Relaxed surfaces of AcNiIn (C2/m)

Miller indices refer to the conventional cell with roughly a = 12.3 Å, b = 4.5 Å, c = 5.5 Å, beta = 100.6°. A slab's termination, or an adsorbate's site, needn't be the most stable one. Unless it was free, the lattice is the bulk crystal's, which may come from another functional.

A (100) slab (4 Ac, 4 In and 4 Ni atoms), relaxed in r2SCAN:
12
Lattice="4.5155 0 0 0 5.4975 0 0 0 25.538" pbc="T T F"
In 0 2.98 8.014
Ac 2.258 0.257 8.13
Ni 2.258 3.21 9.387
Ni 0 4.558 10.124
Ac 0 1.906 11.256
In 2.258 4.649 11.564
In 2.258 2.079 13.974
Ac 0 4.822 14.282
Ni 0 2.17 15.414
Ni 2.258 3.518 16.151
Ac 2.258 0.974 17.408
In 0 3.748 17.524

A (100) slab with H added as an adsorbate (8 Ac, 1 H, 8 In and 8 Ni atoms), relaxed in r2SCAN with the first 12 atoms held:
25
Lattice="4.5155 5.4975 0 -4.5155 5.4975 0 0 0 25.538" pbc="T T F"
In 0 2.98 6.764
In 0 8.478 6.764
Ac -2.258 5.754 6.88
Ac 2.258 5.754 6.88
Ni -2.258 3.21 8.137
Ni 2.258 3.21 8.137
Ni 0 4.558 8.874
Ni 0 10.055 8.874
Ac 0 1.906 10.006
Ac 0 7.403 10.006
In -2.258 4.649 10.314
In 2.258 4.649 10.314
In -2.249 7.552 12.702
In 2.249 7.552 12.702
Ac 0 10.305 13.032
Ac 0 4.799 13.097
Ni 0 2.182 14.061
Ni 0 7.655 14.116
Ni -2.253 3.452 14.895
Ni 2.253 3.452 14.895
Ac -2.369 6.454 16.205
Ac 2.369 6.454 16.205
In 0 3.752 16.283
In 0 9.157 16.253
H 0 1.993 17.287

A (100) slab with H added as an adsorbate (8 Ac, 1 H, 8 In and 8 Ni atoms), relaxed in r2SCAN with the first 12 atoms held:
25
Lattice="4.5155 5.4975 0 -4.5155 5.4975 0 0 0 25.538" pbc="T T F"
In 0 2.98 6.764
In 0 8.478 6.764
Ac -2.258 5.754 6.88
Ac 2.258 5.754 6.88
Ni -2.258 3.21 8.137
Ni 2.258 3.21 8.137
Ni 0 4.558 8.874
Ni 0 10.055 8.874
Ac 0 1.906 10.006
Ac 0 7.403 10.006
In -2.258 4.649 10.314
In 2.258 4.649 10.314
In -2.273 7.614 12.716
In 2.273 7.613 12.716
Ac 0 4.882 13.044
Ac 0.001 10.326 13.005
Ni 0 2.206 14.123
Ni 0.001 7.703 14.068
Ni -2.269 3.511 14.927
Ni 2.274 3.513 14.926
Ac -2.356 6.444 16.193
Ac 2.361 6.442 16.193
In 0.002 3.775 16.251
In 0.003 9.071 16.331
H 0.002 10.953 17.07

A (100) slab with CO added as an adsorbate (8 Ac, 1 C, 8 In, 8 Ni and 1 O atoms), relaxed in r2SCAN with the first 12 atoms held:
26
Lattice="4.5155 5.4975 0 -4.5155 5.4975 0 0 0 25.538" pbc="T T F"
In 0 2.98 6.764
In 0 8.478 6.764
Ac -2.258 5.754 6.88
Ac 2.258 5.754 6.88
Ni -2.258 3.21 8.137
Ni 2.258 3.21 8.137
Ni 0 4.558 8.874
Ni 0 10.055 8.874
Ac 0 1.906 10.006
Ac 0 7.403 10.006
In -2.258 4.649 10.314
In 2.258 4.649 10.314
In -2.251 7.591 12.708
In 2.253 7.592 12.726
Ac -0.006 4.844 13.023
Ac -0.005 10.337 13.053
Ni 0.012 2.24 14.078
Ni 0.009 7.684 14.116
Ni -2.225 3.487 14.911
Ni 2.318 3.452 14.901
In 0.052 3.757 16.221
Ac -2.258 6.419 16.249
In 0.037 9.219 16.24
Ac 2.212 6.393 16.316
C 0.117 5.992 17.851
O -0.885 6.094 18.508

A (100) slab with CO added as an adsorbate (8 Ac, 1 C, 8 In, 8 Ni and 1 O atoms), relaxed in r2SCAN with the first 12 atoms held:
26
Lattice="4.5155 5.4975 0 -4.5155 5.4975 0 0 0 25.538" pbc="T T F"
In 0 2.98 6.764
In 0 8.478 6.764
Ac -2.258 5.754 6.88
Ac 2.258 5.754 6.88
Ni -2.258 3.21 8.137
Ni 2.258 3.21 8.137
Ni 0 4.558 8.874
Ni 0 10.055 8.874
Ac 0 1.906 10.006
Ac 0 7.403 10.006
In -2.258 4.649 10.314
In 2.258 4.649 10.314
In 2.258 7.577 12.643
In -2.258 7.646 12.726
Ac 0 4.848 13.065
Ac 0 10.345 13.065
Ni -0.005 2.145 14.056
Ni 0.005 7.643 14.056
Ni -2.258 3.483 14.75
Ni 2.258 3.598 15.09
Ac -2.258 6.439 16.218
In -0.175 3.578 16.252
Ac 2.258 6.416 16.282
In 0.175 9.075 16.252
C 2.258 3.639 16.952
O 2.258 4.506 17.865

A (100) slab with CO added as an adsorbate (8 Ac, 1 C, 8 In, 8 Ni and 1 O atoms), relaxed in r2SCAN with the first 12 atoms held:
26
Lattice="4.5155 5.4975 0 -4.5155 5.4975 0 0 0 25.538" pbc="T T F"
In 0 2.98 6.764
In 0 8.478 6.764
Ac -2.258 5.754 6.88
Ac 2.258 5.754 6.88
Ni -2.258 3.21 8.137
Ni 2.258 3.21 8.137
Ni 0 4.558 8.874
Ni 0 10.055 8.874
Ac 0 1.906 10.006
Ac 0 7.403 10.006
In -2.258 4.649 10.314
In 2.258 4.649 10.314
In -2.257 7.482 12.653
In 2.258 7.632 12.681
Ac 0.054 4.8 13.094
Ac -0.054 10.298 13.093
Ni 0.005 2.111 14.039
Ni -0.004 7.609 14.039
Ni 2.257 3.284 14.84
Ni -2.258 3.515 14.899
In 0.115 3.531 16.248
In -0.114 9.03 16.247
Ac -2.26 6.221 16.266
Ac 2.259 6.602 16.361
C -2.257 3.461 17.533
O -2.261 4.502 18.182
